Relaxed crystal structures

Zr6CI12 (R-3), relaxed in r2SCAN+rVV10:
{"group": "R-3", "cell": {"a": 14.583, "c": 10.059}, "sites": [["Zr", "18f", 0.0405, 0.1423, 0.8707], ["C", "3a", 0, 0, 0], ["I", "18f", 0.0225, 0.5862, 0.6663], ["I", "18f", 0.0511, 0.1773, 0.324]]}

Th2CI2 (P-3m1), relaxed in r2SCAN+rVV10:
{"group": "P-3m1", "cell": {"a": 3.949, "c": 10.836}, "sites": [["C", "1a", 0, 0, 0], ["Th", "2d", "1/3", "2/3", 0.1246], ["I", "2d", "2/3", "1/3", 0.3391]]}

C2I (Pmma), relaxed in r2SCAN+rVV10:
{"group": "Pmma", "cell": {"a": 4.896, "b": 4.249, "c": 11.123}, "sites": [["C", "4g", 0, 0.1666, 0], ["C", "4k", 0.25, 0.3334, 0.0008], ["I", "2e", 0.25, 0, 0.3331], ["I", "2f", 0.25, 0.5, 0.6665]]}

C2I (P2/c), relaxed in r2SCAN+rVV10:
{"group": "P2/c", "cell": {"a": 6.514, "b": 11.077, "c": 4.917, "beta": 100.76}, "sites": [["C", "4g", 0.1111, 0.0006, 0.2778], ["C", "4g", 0.2223, 0.0003, 0.0557], ["C", "4g", 0.4444, 0.0004, 0.1111], ["I", "2e", 0, 0.6647, 0.25], ["I", "4g", 0.3343, 0.3338, 0.4153]]}

C2I (Pmma), relaxed in r2SCAN:
{"group": "Pmma", "cell": {"a": 4.903, "b": 4.255, "c": 11.791}, "sites": [["C", "4g", 0, 0.1666, 0], ["C", "4k", 0.25, 0.3334, 0.0004], ["I", "2e", 0.25, 0, 0.3323], ["I", "2f", 0.25, 0.5, 0.6675]]}

UCI (C2/m), relaxed in r2SCAN+rVV10:
{"group": "C2/m", "cell": {"a": 7.316, "b": 3.786, "c": 10.546, "beta": 93.18}, "sites": [["U", "4i", 0.6454, 0, 0.127], ["C", "4i", 0.92, 0, 0.0335], ["I", "4i", 0.3317, 0, 0.3353]]}

UCI (C2/m), no spin, relaxed in r2SCAN+rVV10:
{"group": "C2/m", "cell": {"a": 7.113, "b": 3.785, "c": 10.309, "beta": 94.57}, "sites": [["U", "4i", 0.6359, 0, 0.1191], ["C", "4i", 0.9223, 0, 0.0391], ["I", "4i", 0.3232, 0, 0.331]]}

ZrCI (C2/m), relaxed in r2SCAN+rVV10:
{"group": "C2/m", "cell": {"a": 6.967, "b": 3.591, "c": 10.224, "beta": 94.77}, "sites": [["Zr", "4i", 0.6474, 0, 0.1189], ["C", "4i", 0.9258, 0, 0.0409], ["I", "4i", 0.3236, 0, 0.3276]]}

ThCI (C2/m), relaxed in r2SCAN:
{"group": "C2/m", "cell": {"a": 7.774, "b": 3.944, "c": 10.924, "beta": 93.14}, "sites": [["Th", "4i", 0.6499, 0, 0.1205], ["C", "4i", 0.9188, 0, 0.0275], ["I", "4i", 0.3331, 0, 0.3278]]}
